Relaxed structures from a DFT study of the coincidence interface of Rh(111) with N-terminated TiN(111)

They can include metastable forms and reference structures, such as a clean host or a free molecule. Learned potentials proposed many of the starting structures, and made any amorphous part.

A slab (N52Rh61Ti39), relaxed in r2SCAN with the first 26 atoms held:
152
Lattice="10.7495 0 0 -5.3747 9.3093 0 0 0 28.3306" pbc="T T F"
Ti 4.537 0.241 21.109
Ti 7.431 0.957 21.109
Ti -0.424 1.673 21.109
Ti 2.47 2.389 21.109
Ti 5.364 3.106 21.109
Ti 8.258 3.822 21.109
Ti 0.403 4.538 21.109
Ti 3.297 5.254 21.109
Ti 6.191 5.97 21.109
Ti -1.665 6.686 21.109
Ti 1.229 7.402 21.109
Ti 4.124 8.118 21.109
Ti -3.732 8.834 21.109
N 10.739 0.002 22.331
N 2.883 0.719 22.331
N 5.777 1.435 22.331
N 8.671 2.151 22.331
N 0.816 2.867 22.331
N 3.71 3.583 22.331
N 6.604 4.299 22.331
N -1.251 5.015 22.331
N 1.643 5.731 22.331
N 4.537 6.447 22.331
N -3.318 7.163 22.331
N -0.424 7.88 22.331
N 2.47 8.596 22.331
Rh 1.539 1.481 6.663
Rh 4.215 1.502 6.663
Rh 6.906 1.507 6.684
Rh 9.594 1.481 6.679
Rh 0.189 3.808 6.684
Rh 2.872 3.815 6.677
Rh 5.562 3.835 6.679
Rh 8.258 3.822 6.68
Rh -1.132 6.149 6.679
Rh 1.542 6.147 6.683
Rh 6.929 6.15 6.684
Rh 4.228 6.152 6.683
Rh -2.48 8.483 6.663
Rh 0.195 8.489 6.677
Rh 2.88 8.475 6.683
Rh 5.582 8.47 6.677
Rh 0.193 0.704 8.822
Rh 2.883 0.719 8.825
Rh 5.558 0.736 8.824
Rh 8.242 0.727 8.828
Rh -1.158 3.029 8.825
Rh 1.531 3.027 8.824
Rh 4.216 3.055 8.822
Rh 6.905 3.063 8.825
Rh -2.472 5.373 8.825
Rh 0.197 5.355 8.828
Rh 2.882 5.371 8.822
Rh 5.586 5.383 8.828
Rh -3.814 7.703 8.824
Rh -1.134 7.705 8.822
Rh 1.538 7.703 8.822
Rh 4.23 7.701 8.822
Rh 0.151 2.219 11
Rh 2.862 2.288 11.005
Rh 5.548 2.335 11
Rh 8.195 2.263 11.009
Rh -1.111 4.547 11.009
Rh 1.532 4.581 10.98
Rh 4.239 4.659 10.97
Rh 6.94 4.655 11.009
Rh -2.425 6.912 11
Rh 0.243 6.883 10.97
Rh 2.883 6.925 11.013
Rh 5.588 6.927 10.98
Rh -3.841 9.225 11.005
Rh 4.168 9.232 10.97
Rh -1.121 9.261 11.005
Rh 1.529 9.266 10.98
Rh 0.072 0.483 13.131
Rh 2.883 0.719 13.135
Rh 5.645 0.902 13.141
Rh 1.343 3.018 13.141
Rh 4.084 3.271 13.131
Rh 1.6 6.004 13.112
Rh 4.322 6.274 13.112
Rh -3.713 7.544 13.141
Rh -0.882 7.711 13.131
Rh 2.728 8.496 13.112
Rh -1.351 2.751 13.207
Rh 6.76 3.37 13.207
Rh -2.134 5.345 13.207
N 0.002 0.02 15.046
N 5.805 1.414 15.045
N 8.7 2.181 15.002
N 0.82 2.902 15.045
N 3.719 3.563 15.046
N 6.616 4.26 15.002
N -1.291 5.025 15.002
N -3.351 7.15 15.045
N -0.446 7.882 15.046
N 2.883 0.719 15.097
N 1.636 5.738 15.056
N 4.534 6.438 15.056
N 2.479 8.598 15.056
Ti 9.098 0.511 15.939
Ti 4.971 4.749 15.939
Ti -0.044 6.205 15.939
Ti 1.23 1.226 15.99
Ti 4.15 1.896 15.99
Ti 7.051 2.608 15.991
Ti -0.837 3.383 15.991
Ti 2.071 4.072 15.975
Ti -2.938 5.474 15.991
Ti 2.883 6.925 15.974
Ti 5.76 7.647 15.975
Ti -2.105 8.342 15.99
Ti 0.819 9.054 15.975
N 4.541 0.238 17.349
N 7.444 0.957 17.339
N -0.422 1.681 17.341
N 2.471 2.395 17.349
N 5.37 3.1 17.341
N 8.258 3.822 17.346
N 0.396 4.549 17.339
N 3.298 5.253 17.342
N 6.184 5.959 17.339
N -1.673 6.684 17.341
N 1.229 7.402 17.342
N 4.124 8.119 17.342
N -3.737 8.833 17.349
Ti 10.741 0.003 18.544
Ti 2.883 0.719 18.547
Ti 8.679 2.153 18.546
Ti 3.71 3.58 18.544
Ti 6.602 4.291 18.546
Ti -1.257 5.021 18.546
Ti 1.635 5.735 18.543
Ti 4.537 6.439 18.543
Ti -0.426 7.881 18.544
Ti 2.477 8.6 18.543
Ti 5.781 1.431 18.552
Ti 0.817 2.872 18.552
Ti -3.323 7.162 18.552
N 9.085 0.479 19.719
N 1.228 1.198 19.72
N 4.126 1.912 19.72
N 7.018 2.627 19.721
N -0.837 3.345 19.721
N 2.056 4.063 19.719
N 4.949 4.777 19.719
N -2.906 5.493 19.721
N -0.01 6.209 19.719
N 2.883 6.925 19.716
N 5.775 7.639 19.719
N -2.079 8.355 19.72
N 0.818 9.072 19.719

A slab (N52Rh63Ti39), relaxed in r2SCAN with the first 26 atoms held:
154
Lattice="10.7495 0 0 -5.3747 9.3093 0 0 0 28.3306" pbc="T T F"
Ti 4.537 0.257 21.109
Ti 7.431 0.973 21.109
Ti -0.425 1.689 21.109
Ti 2.47 2.406 21.109
Ti 5.364 3.122 21.109
Ti 8.258 3.838 21.109
Ti 0.402 4.554 21.109
Ti 3.296 5.27 21.109
Ti 6.191 5.986 21.109
Ti -1.665 6.702 21.109
Ti 1.229 7.418 21.109
Ti 4.123 8.134 21.109
Ti -3.732 8.85 21.109
N -0.011 0.019 22.331
N 2.883 0.735 22.331
N 5.777 1.451 22.331
N 8.671 2.167 22.331
N 0.816 2.883 22.331
N 3.71 3.599 22.331
N 6.604 4.315 22.331
N -1.251 5.031 22.331
N 1.643 5.747 22.331
N 4.537 6.463 22.331
N -3.319 7.18 22.331
N -0.425 7.896 22.331
N 2.47 8.612 22.331
Rh -0.948 2.233 6.678
Rh 1.745 2.221 6.679
Rh 4.434 2.223 6.681
Rh 7.117 2.228 6.681
Rh 3.087 4.545 6.678
Rh 5.778 4.547 6.685
Rh -2.289 4.557 6.679
Rh 0.402 4.554 6.682
Rh -3.617 6.878 6.695
Rh -0.932 6.884 6.678
Rh 1.751 6.883 6.679
Rh 4.425 6.873 6.695
Rh -4.975 9.22 6.695
Rh -2.279 9.212 6.685
Rh 0.406 9.211 6.681
Rh 3.084 9.212 6.685
Rh 0.396 1.461 8.827
Rh 3.085 1.457 8.843
Rh 5.777 1.451 8.839
Rh 8.462 1.453 8.836
Rh -0.936 3.784 8.837
Rh 1.738 3.78 8.837
Rh 4.432 3.775 8.836
Rh 7.128 3.78 8.843
Rh -2.273 6.106 8.827
Rh 0.405 6.097 8.837
Rh 3.084 6.094 8.827
Rh 5.778 6.103 8.83
Rh -3.627 8.435 8.83
Rh -0.938 8.433 8.836
Rh 1.743 8.425 8.843
Rh 4.431 8.433 8.83
Rh 1.714 0.687 11.002
Rh 4.429 0.685 11.001
Rh 7.115 0.666 11.001
Rh 9.788 0.674 10.998
Rh 0.376 3.014 11.028
Rh 3.078 2.982 11.019
Rh 5.788 3.002 11.001
Rh 8.453 3.022 11.019
Rh -0.918 5.347 11.028
Rh 1.749 5.301 11.028
Rh 4.444 5.313 10.998
Rh 7.147 5.351 11.002
Rh 3.095 7.624 11.002
Rh -2.276 7.674 10.998
Rh 0.426 7.657 11.019
Rh 5.777 7.657 10.993
Rh -1.041 2.221 13.206
Rh 4.432 2.231 13.21
Rh 7.125 2.225 13.21
Rh 1.607 2.293 13.193
Rh 3.144 4.471 13.206
Rh -2.158 4.641 13.193
Rh 5.88 4.56 13.184
Rh 1.758 6.727 13.193
Rh 4.459 6.821 13.16
Rh -3.589 6.933 13.16
Rh -0.897 6.97 13.206
Rh 3.044 9.116 13.184
Rh -5.037 9.217 13.16
Rh 0.399 9.205 13.21
Rh -2.342 9.294 13.184
N 5.777 1.451 14.909
N 8.659 2.16 14.985
N 0.839 2.862 14.989
N 3.722 3.592 14.985
N -1.281 5.021 14.989
N 1.649 5.778 14.989
N -0.424 7.91 14.985
N 0.017 0.011 15.111
N 2.915 0.712 15.052
N 6.568 4.298 15.052
N 4.529 6.492 15.111
N -3.339 7.159 15.111
N 2.473 8.651 15.052
Ti -0.812 3.351 15.921
Ti 2.051 4.103 15.921
Ti -0.032 6.207 15.921
Ti 9.103 0.508 15.995
Ti 1.278 1.219 15.983
Ti 4.143 1.935 16.016
Ti 7.014 2.624 16.016
Ti 4.93 4.803 15.995
Ti -2.923 5.463 15.983
Ti 2.852 6.979 15.983
Ti 5.777 7.657 16.025
Ti -2.077 8.351 15.995
Ti 0.8 9.102 16.016
N 4.542 0.258 17.335
N 7.428 0.978 17.335
N -0.426 1.698 17.336
N 2.472 2.403 17.325
N 5.362 3.117 17.335
N 8.255 3.837 17.325
N 0.402 4.554 17.3
N 3.29 5.264 17.336
N -1.656 6.699 17.336
N 1.23 7.421 17.325
N 6.188 5.98 17.366
N 4.12 8.14 17.366
N -3.726 8.851 17.366
Ti 8.668 2.181 18.541
Ti 0.819 2.883 18.528
Ti 3.699 3.589 18.541
Ti -1.252 5.028 18.528
Ti 1.641 5.75 18.528
Ti -0.411 7.891 18.541
Ti -0.006 0.028 18.561
Ti 2.896 0.721 18.552
Ti 5.777 1.451 18.558
Ti 6.585 4.31 18.552
Ti 4.526 6.463 18.561
Ti -3.313 7.17 18.561
Ti 2.475 8.63 18.552
N 9.086 0.498 19.723
N 1.229 1.218 19.719
N 4.122 1.93 19.723
N 7.02 2.644 19.723
N -0.834 3.363 19.711
N 2.052 4.079 19.711
N 4.947 4.793 19.723
N -2.9 5.506 19.719
N -0.011 6.22 19.711
N 2.878 6.938 19.719
N 5.777 7.657 19.725
N -2.077 8.371 19.723
N 0.815 9.087 19.723

A slab (N52Rh64Ti39), relaxed in r2SCAN with the first 26 atoms held:
155
Lattice="10.7495 0 0 -5.3747 9.3093 0 0 0 28.3306" pbc="T T F"
Ti 4.533 0.237 21.109
Ti 7.427 0.953 21.109
Ti -0.428 1.669 21.109
Ti 2.466 2.385 21.109
Ti 5.36 3.101 21.109
Ti 8.254 3.817 21.109
Ti 0.398 4.533 21.109
Ti 3.293 5.249 21.109
Ti 6.187 5.965 21.109
Ti -1.669 6.682 21.109
Ti 1.225 7.398 21.109
Ti 4.119 8.114 21.109
Ti -3.736 8.83 21.109
N 2.879 0.714 22.331
N 5.773 1.43 22.331
N 8.667 2.146 22.331
N 0.812 2.862 22.331
N 3.706 3.578 22.331
N 6.6 4.295 22.331
N -1.255 5.011 22.331
N 1.639 5.727 22.331
N 4.533 6.443 22.331
N -3.322 7.159 22.331
N -0.428 7.875 22.331
N 2.466 8.591 22.331
N 5.36 9.307 22.331
Rh 0.815 1.313 6.662
Rh 3.496 1.316 6.662
Rh 6.187 1.311 6.654
Rh 8.88 1.311 6.662
Rh -0.531 3.634 6.662
Rh 2.152 3.64 6.662
Rh 4.837 3.643 6.659
Rh 7.531 3.634 6.661
Rh -1.876 5.958 6.659
Rh 0.809 5.96 6.662
Rh 3.495 5.967 6.661
Rh 6.187 5.965 6.653
Rh -3.216 8.295 6.661
Rh -0.532 8.293 6.654
Rh 2.156 8.293 6.654
Rh 4.85 8.295 6.659
Rh 2.156 0.532 8.82
Rh 4.843 0.535 8.799
Rh 7.53 0.535 8.799
Rh 10.221 0.537 8.817
Rh 0.812 2.862 8.82
Rh 3.496 2.865 8.817
Rh 6.182 2.865 8.807
Rh 8.871 2.863 8.82
Rh -0.532 5.186 8.817
Rh 2.158 5.192 8.82
Rh 4.841 5.192 8.806
Rh 7.529 5.186 8.806
Rh -1.876 7.512 8.807
Rh 0.812 7.517 8.799
Rh 3.504 7.519 8.807
Rh 6.19 7.518 8.806
Rh -0.536 2.094 10.986
Rh 2.151 2.079 10.986
Rh 4.82 2.079 10.978
Rh 7.505 2.085 10.981
Rh -1.874 4.383 10.995
Rh 0.821 4.413 10.986
Rh 3.472 4.428 10.995
Rh 6.153 4.403 10.972
Rh -3.193 6.718 10.972
Rh -0.514 6.725 10.978
Rh 2.167 6.764 10.981
Rh 4.85 6.776 10.972
Rh -1.861 9.047 10.981
Rh -4.537 9.085 10.995
Rh 0.812 9.069 10.973
Rh 3.504 9.092 10.978
Rh 6.12 1.31 13.149
Rh 6.187 5.965 13.078
Rh -0.498 8.236 13.149
Rh 2.188 8.351 13.149
Rh 3.453 1.228 13.175
Rh 0.808 1.314 13.198
Rh 8.825 1.393 13.175
Rh -0.527 3.64 13.198
Rh 2.155 3.633 13.198
Rh 4.736 3.65 13.195
Rh 7.39 3.65 13.202
Rh -1.833 5.867 13.195
Rh 0.907 5.967 13.175
Rh 3.58 6.081 13.202
Rh -3.159 8.165 13.202
Rh 4.907 8.379 13.195
N 0.812 2.862 14.903
N 10.732 0.008 14.983
N 2.883 0.753 15.045
N 8.699 2.123 15.045
N 3.698 3.571 14.983
N 6.646 4.267 15.021
N -1.245 5.008 14.983
N 1.603 5.711 15.045
N 4.486 6.417 15.021
N -3.322 7.213 15.021
N 5.807 1.425 15.106
N -0.441 7.907 15.106
N 2.444 8.564 15.106
Ti 4.967 4.747 15.945
Ti -2.898 5.519 15.945
Ti 5.741 7.63 15.945
Ti 9.08 0.453 15.989
Ti 1.209 1.206 16.012
Ti 4.139 1.918 15.989
Ti 7.069 2.62 15.998
Ti -0.821 3.347 16.012
Ti 2.048 4.034 16.012
Ti -0.034 6.216 15.989
Ti 2.849 6.874 15.998
Ti -2.107 8.402 15.998
Ti 0.812 9.069 16.016
N -0.424 1.671 17.332
N 2.462 2.388 17.332
N 5.357 3.106 17.339
N 8.262 3.817 17.331
N 0.398 4.528 17.332
N 3.289 5.242 17.331
N 6.187 5.965 17.308
N -1.672 6.677 17.339
N 4.125 8.114 17.339
N -3.74 8.837 17.331
N 4.529 0.242 17.365
N 7.434 0.953 17.365
N 1.222 7.392 17.365
Ti 3.7 3.589 18.543
Ti 6.603 4.297 18.534
Ti -1.262 5 18.543
Ti 4.534 6.439 18.534
Ti -3.326 7.16 18.534
Ti 5.372 9.307 18.543
Ti 2.88 0.732 18.554
Ti 5.776 1.44 18.562
Ti 8.682 2.136 18.554
Ti 0.812 2.862 18.555
Ti 1.623 5.719 18.554
Ti -0.438 7.873 18.562
Ti 2.473 8.584 18.562
N 9.081 0.473 19.725
N 1.224 1.191 19.724
N 4.121 1.909 19.725
N 7.015 2.629 19.721
N -0.842 3.341 19.724
N 2.054 4.055 19.724
N 4.95 4.773 19.715
N -2.912 5.491 19.715
N -0.017 6.205 19.725
N 2.883 6.917 19.721
N 5.772 7.633 19.715
N -2.087 8.351 19.721
N 0.812 9.069 19.725

A slab (N52Rh64Ti39), relaxed in r2SCAN with the first 26 atoms held:
155
Lattice="10.7495 0 0 -5.3747 9.3093 0 0 0 28.3306" pbc="T T F"
Ti 4.54 0.248 21.109
Ti 7.434 0.964 21.109
Ti -0.421 1.68 21.109
Ti 2.473 2.396 21.109
Ti 5.367 3.112 21.109
Ti 8.261 3.828 21.109
Ti 0.406 4.544 21.109
Ti 3.3 5.26 21.109
Ti 6.194 5.976 21.109
Ti -1.662 6.692 21.109
Ti 1.233 7.409 21.109
Ti 4.127 8.125 21.109
Ti -3.729 8.841 21.109
N 10.742 0.009 22.331
N 2.886 0.725 22.331
N 5.78 1.441 22.331
N 8.674 2.157 22.331
N 0.819 2.873 22.331
N 3.713 3.589 22.331
N 6.607 4.305 22.331
N -1.248 5.022 22.331
N 1.646 5.738 22.331
N 4.54 6.454 22.331
N -3.315 7.17 22.331
N -0.421 7.886 22.331
N 2.473 8.602 22.331
Rh 1.233 1.202 6.654
Rh 3.916 1.208 6.659
Rh 6.605 1.204 6.66
Rh 9.296 1.198 6.659
Rh -0.114 3.523 6.659
Rh 2.572 3.53 6.659
Rh 5.263 3.534 6.659
Rh 7.947 3.526 6.659
Rh -1.455 5.854 6.66
Rh 1.23 5.854 6.657
Rh 3.922 5.858 6.66
Rh 6.612 5.855 6.659
Rh -2.796 8.188 6.659
Rh -0.112 8.188 6.657
Rh 2.58 8.183 6.657
Rh 5.271 8.185 6.659
Rh -0.113 0.426 8.811
Rh 2.578 0.426 8.811
Rh 5.262 0.432 8.806
Rh 7.948 0.429 8.809
Rh -1.459 2.751 8.813
Rh 1.233 2.756 8.811
Rh 3.92 2.759 8.813
Rh 6.605 2.76 8.814
Rh -2.803 5.076 8.814
Rh -0.115 5.077 8.806
Rh 2.58 5.083 8.809
Rh 5.27 5.08 8.814
Rh -4.138 7.406 8.813
Rh -1.455 7.404 8.809
Rh 1.233 7.409 8.795
Rh 3.925 7.407 8.806
Rh -0.112 1.966 10.971
Rh 2.566 1.985 10.971
Rh 5.225 1.982 10.984
Rh 7.928 1.961 10.985
Rh -1.439 4.27 10.984
Rh 1.245 4.309 10.981
Rh 3.916 4.334 10.985
Rh 6.607 4.305 11.01
Rh -2.772 6.621 10.985
Rh -0.1 6.617 10.974
Rh 2.584 6.65 10.974
Rh 5.286 6.664 10.984
Rh -1.458 8.948 10.981
Rh -4.131 8.966 10.971
Rh 1.213 8.958 10.974
Rh 3.911 8.969 10.981
Rh 1.233 1.202 13.135
Rh 1.289 5.859 13.147
Rh -0.138 8.134 13.147
Rh 2.546 8.233 13.147
Rh 3.836 1.165 13.194
Rh 6.471 1.203 13.172
Rh 9.222 1.239 13.192
Rh -0.037 3.476 13.194
Rh 7.889 3.469 13.183
Rh 2.645 3.574 13.192
Rh 5.242 3.613 13.183
Rh -1.387 5.738 13.172
Rh 6.691 5.834 13.183
Rh 3.989 5.975 13.172
Rh -2.794 8.103 13.192
Rh 5.273 8.276 13.194
N 0.006 -0.001 14.981
N 2.888 0.742 14.981
N 8.706 2.154 14.978
N 0.804 2.866 14.981
N 3.695 3.564 14.978
N 6.607 4.305 14.958
N -3.328 7.199 14.978
N 5.818 1.419 15.065
N -1.248 5.065 15.065
N 1.617 5.729 15.1
N 4.502 6.432 15.065
N -0.414 7.915 15.1
N 2.494 8.581 15.1
Ti 9.117 0.486 15.997
Ti 1.233 1.202 16.011
Ti 4.142 1.896 15.985
Ti 7.064 2.64 15.951
Ti -0.822 3.375 15.985
Ti 2.045 4.042 15.997
Ti 4.936 4.743 15.951
Ti -2.928 5.534 15.951
Ti -0.025 6.241 16.005
Ti 2.872 6.903 16.005
Ti 5.753 7.646 15.985
Ti -2.089 8.389 15.997
Ti 0.851 9.081 16.005
N 4.535 0.25 17.346
N 7.441 0.969 17.344
N -0.42 1.678 17.327
N 2.471 2.396 17.327
N 5.366 3.115 17.317
N 8.259 3.825 17.317
N 0.406 4.538 17.346
N 3.301 5.252 17.344
N 6.197 5.976 17.317
N -1.67 6.696 17.344
N 4.132 8.128 17.346
N -3.728 8.843 17.327
N 1.233 7.409 17.374
Ti 0.004 0.004 18.549
Ti 2.884 0.737 18.549
Ti 5.781 1.453 18.545
Ti 8.677 2.151 18.54
Ti 0.809 2.865 18.549
Ti 3.706 3.59 18.54
Ti 6.607 4.305 18.527
Ti -1.259 5.016 18.545
Ti 4.55 6.447 18.545
Ti -3.311 7.175 18.54
Ti 1.637 5.73 18.562
Ti -0.424 7.898 18.562
Ti 2.484 8.598 18.562
N 9.088 0.489 19.722
N 1.233 1.202 19.725
N 4.129 1.919 19.719
N 7.021 2.637 19.714
N -0.837 3.352 19.719
N 2.062 4.065 19.722
N 4.956 4.781 19.714
N -2.904 5.497 19.714
N -0.01 6.214 19.723
N 2.888 6.93 19.723
N 5.78 7.645 19.719
N -2.077 8.362 19.722
N 0.819 9.082 19.723

A slab (N52Rh63Ti39), relaxed in r2SCAN with the first 26 atoms held:
154
Lattice="10.7495 0 0 -5.3747 9.3093 0 0 0 28.3306" pbc="T T F"
Ti 4.539 0.237 21.109
Ti 7.433 0.953 21.109
Ti -0.422 1.669 21.109
Ti 2.472 2.386 21.109
Ti 5.366 3.102 21.109
Ti 8.26 3.818 21.109
Ti 0.405 4.534 21.109
Ti 3.299 5.25 21.109
Ti 6.193 5.966 21.109
Ti -1.662 6.682 21.109
Ti 1.232 7.398 21.109
Ti 4.126 8.114 21.109
Ti -3.729 8.83 21.109
N 2.886 0.715 22.331
N 5.78 1.431 22.331
N 8.674 2.147 22.331
N 0.818 2.863 22.331
N 3.712 3.579 22.331
N 6.607 4.295 22.331
N -1.249 5.011 22.331
N 1.645 5.727 22.331
N 4.539 6.443 22.331
N -3.316 7.16 22.331
N -0.422 7.876 22.331
N 2.472 8.592 22.331
N 5.366 9.308 22.331
Rh 2.059 0.946 6.689
Rh 10.119 0.944 6.682
Rh 4.742 0.957 6.683
Rh 7.433 0.953 6.686
Rh 0.706 3.273 6.698
Rh 3.414 3.277 6.698
Rh 6.099 3.283 6.682
Rh 8.782 3.282 6.683
Rh -0.635 5.611 6.689
Rh 2.056 5.619 6.698
Rh 4.752 5.612 6.689
Rh 7.437 5.61 6.685
Rh -1.976 7.937 6.685
Rh 0.708 7.942 6.682
Rh 3.401 7.93 6.683
Rh 6.09 7.931 6.685
Rh 0.714 0.174 8.84
Rh 3.41 0.179 8.847
Rh 6.095 0.184 8.841
Rh 8.769 0.179 8.841
Rh -0.634 2.494 8.831
Rh 2.06 2.502 8.833
Rh 4.758 2.505 8.831
Rh 7.436 2.497 8.841
Rh -1.975 4.825 8.847
Rh 0.712 4.833 8.833
Rh 3.404 4.834 8.833
Rh 6.093 4.833 8.84
Rh -3.316 7.16 8.843
Rh -0.631 7.162 8.84
Rh 2.052 7.17 8.831
Rh 4.741 7.165 8.847
Rh 0.726 1.712 11.001
Rh 6.113 1.746 11.032
Rh 8.78 1.701 11.032
Rh 3.428 1.75 11.006
Rh -0.623 4.023 11.006
Rh 2.059 4.056 10.996
Rh 4.755 4.074 11.001
Rh 7.457 4.057 11.023
Rh -1.979 6.375 11.005
Rh 0.695 6.383 11.001
Rh 3.371 6.396 11.006
Rh 6.085 6.394 11.005
Rh -3.305 8.71 11.005
Rh -0.641 8.731 11.023
Rh 2.033 8.723 11.032
Rh 4.735 8.691 11.023
Rh 10.175 0.871 13.208
Rh 2.161 0.96 13.187
Rh 4.873 1.04 13.196
Rh 8.789 3.127 13.196
Rh 0.74 3.22 13.163
Rh 3.442 3.333 13.163
Rh 6.134 3.369 13.208
Rh -0.674 5.516 13.187
Rh 1.994 5.616 13.163
Rh 7.43 5.604 13.215
Rh 4.689 5.693 13.187
Rh -1.967 7.934 13.215
Rh 0.617 7.93 13.208
Rh 6.088 7.94 13.215
Rh 3.264 8.002 13.196
N -3.316 7.16 14.91
N 5.75 1.421 14.991
N 8.68 2.177 14.991
N 6.607 4.311 14.986
N -0.435 7.868 14.986
N 2.495 8.571 14.991
N -5.37 9.3 14.986
N 2.85 0.698 15.054
N 0.811 2.891 15.113
N 3.692 3.558 15.113
N -1.246 5.051 15.054
N 1.674 5.72 15.113
N 4.572 6.421 15.054
Ti 9.082 0.503 15.923
Ti 7 2.606 15.923
Ti 0.844 9.06 15.923
Ti 1.212 1.202 15.996
Ti 4.108 1.863 15.985
Ti -0.866 3.379 15.985
Ti 2.059 4.056 16.027
Ti 4.954 4.75 15.996
Ti -2.918 5.502 16.019
Ti 0.01 6.217 15.996
Ti 2.934 6.928 15.985
Ti 5.799 7.643 16.019
Ti -2.08 8.333 16.019
N 4.536 0.236 17.327
N 7.433 0.953 17.301
N -0.429 1.663 17.337
N 5.375 3.099 17.337
N 8.261 3.821 17.327
N 6.198 5.967 17.336
N -1.666 6.686 17.336
N 1.23 7.407 17.337
N 4.128 8.112 17.327
N -3.731 8.825 17.336
N 2.469 2.38 17.367
N 0.401 4.539 17.367
N 3.305 5.25 17.367
Ti 5.779 1.428 18.529
Ti 8.672 2.149 18.529
Ti 6.62 4.291 18.542
Ti -0.425 7.89 18.542
Ti 2.475 8.592 18.529
Ti 5.356 9.298 18.542
Ti 2.868 0.71 18.553
Ti 0.808 2.863 18.562
Ti 3.718 3.57 18.562
Ti -1.244 5.029 18.553
Ti 1.65 5.737 18.562
Ti 4.553 6.43 18.553
Ti -3.316 7.16 18.559
N 9.083 0.478 19.711
N 1.229 1.192 19.723
N 4.131 1.906 19.719
N 7.02 2.62 19.711
N -0.84 3.337 19.719
N 2.059 4.056 19.725
N 4.954 4.77 19.723
N -2.904 5.486 19.723
N -0.007 6.207 19.723
N 2.885 6.927 19.719
N 5.778 7.639 19.723
N -2.073 8.353 19.723
N 0.822 9.071 19.711

A slab (N52Rh63Ti39), relaxed in r2SCAN with the first 26 atoms held:
154
Lattice="10.7495 0 0 -5.3747 9.3093 0 0 0 28.3306" pbc="T T F"
Ti 4.533 0.237 21.109
Ti 7.427 0.953 21.109
Ti -0.428 1.669 21.109
Ti 2.466 2.385 21.109
Ti 5.36 3.101 21.109
Ti 8.254 3.817 21.109
Ti 0.398 4.533 21.109
Ti 3.293 5.249 21.109
Ti 6.187 5.965 21.109
Ti -1.669 6.682 21.109
Ti 1.225 7.398 21.109
Ti 4.119 8.114 21.109
Ti -3.736 8.83 21.109
N 2.879 0.714 22.331
N 5.773 1.43 22.331
N 8.667 2.146 22.331
N 0.812 2.862 22.331
N 3.706 3.578 22.331
N 6.6 4.295 22.331
N -1.255 5.011 22.331
N 1.639 5.727 22.331
N 4.533 6.443 22.331
N -3.322 7.159 22.331
N -0.428 7.875 22.331
N 2.466 8.591 22.331
N 5.36 9.307 22.331
Rh 1.509 1.683 6.679
Rh 4.193 1.691 6.678
Rh 6.879 1.696 6.674
Rh 9.569 1.684 6.687
Rh 0.168 4.004 6.695
Rh 2.844 4.013 6.67
Rh 5.534 4.019 6.675
Rh 8.219 4.013 6.692
Rh 1.508 6.343 6.675
Rh 4.194 6.342 6.671
Rh 6.889 6.349 6.681
Rh -1.175 6.353 6.694
Rh -2.517 8.672 6.676
Rh 0.163 8.678 6.676
Rh 2.85 8.673 6.673
Rh 5.547 8.67 6.68
Rh 0.166 0.912 8.841
Rh 2.859 0.913 8.839
Rh 5.533 0.92 8.835
Rh 8.22 0.917 8.827
Rh -1.179 3.238 8.841
Rh 1.507 3.233 8.829
Rh 4.193 3.239 8.83
Rh 6.877 3.246 8.826
Rh -2.515 5.57 8.833
Rh 0.161 5.564 8.838
Rh 2.85 5.566 8.815
Rh 5.544 5.574 8.824
Rh -3.854 7.9 8.836
Rh -1.173 7.898 8.838
Rh 1.506 7.896 8.82
Rh 4.197 7.896 8.813
Rh 6.854 0.139 10.998
Rh 9.545 0.138 10.994
Rh 1.521 0.155 11.016
Rh 4.204 0.163 11.025
Rh 0.166 2.43 11.017
Rh 2.869 2.454 11.008
Rh 5.507 2.479 11.012
Rh 8.173 2.464 10.998
Rh -1.157 4.775 11.015
Rh 1.532 4.755 10.995
Rh 4.207 4.797 10.992
Rh 6.884 4.829 10.991
Rh 0.183 7.102 11.004
Rh 2.856 7.113 10.984
Rh 5.553 7.145 10.992
Rh -2.483 7.158 11.022
Rh 8.208 4.047 13.118
Rh 6.679 1.671 13.187
Rh 9.395 1.691 13.194
Rh 0.179 3.906 13.197
Rh 2.971 3.952 13.161
Rh 5.619 4.128 13.209
Rh -1.101 6.227 13.239
Rh 1.566 6.245 13.166
Rh 4.239 6.377 13.151
Rh 6.958 6.474 13.2
Rh 0.141 8.572 13.19
Rh 2.79 8.649 13.154
Rh 5.497 8.746 13.168
Rh -2.473 8.775 13.199
Rh 1.507 1.7 13.251
N 2.858 0.701 14.919
N 0.837 2.859 14.947
N 5.779 1.432 14.993
N 3.691 3.56 15.001
N 6.566 4.263 15.016
N -1.256 5.057 14.995
N -3.348 7.156 15.048
N -0.436 7.905 15.015
N 8.708 2.117 15.053
N 1.628 5.765 15.097
N 4.508 6.423 15.113
N 2.486 8.599 15.111
N 5.38 9.279 15.082
Ti 4.114 1.882 15.94
Ti -0.816 3.363 15.94
Ti -2.936 5.469 15.948
Ti 9.121 0.472 16.008
Ti 1.241 1.191 16.01
Ti 7.034 2.593 15.966
Ti 2.051 4.075 15.982
Ti 4.919 4.729 15.997
Ti -0.041 6.252 15.994
Ti 2.87 6.93 16.018
Ti 5.762 7.609 16.007
Ti -2.115 8.366 16.003
Ti 0.812 9.086 15.988
N 4.527 0.243 17.321
N 7.424 0.955 17.347
N -0.421 1.674 17.338
N 2.466 2.378 17.316
N 5.354 3.092 17.325
N 8.254 3.819 17.313
N 0.398 4.525 17.324
N 6.187 5.957 17.35
N -1.671 6.688 17.329
N -3.736 8.832 17.34
N 3.291 5.24 17.354
N 1.218 7.403 17.36
N 4.12 8.112 17.377
Ti 2.886 0.715 18.544
Ti 5.764 1.442 18.538
Ti 8.673 2.152 18.543
Ti 0.808 2.853 18.539
Ti 3.691 3.562 18.541
Ti 6.6 4.292 18.539
Ti -1.255 5.009 18.528
Ti -3.311 7.152 18.549
Ti 1.629 5.718 18.556
Ti 4.53 6.429 18.566
Ti -0.426 7.883 18.552
Ti 2.464 8.6 18.567
Ti 5.372 9.298 18.562
N 9.08 0.479 19.723
N 1.226 1.194 19.721
N 4.12 1.906 19.721
N 7.015 2.624 19.715
N -0.843 3.342 19.715
N 2.051 4.055 19.72
N 4.95 4.767 19.719
N -2.909 5.484 19.716
N -0.019 6.203 19.72
N 2.878 6.918 19.726
N 5.774 7.634 19.725
N -2.083 8.351 19.721
N 0.809 9.068 19.723
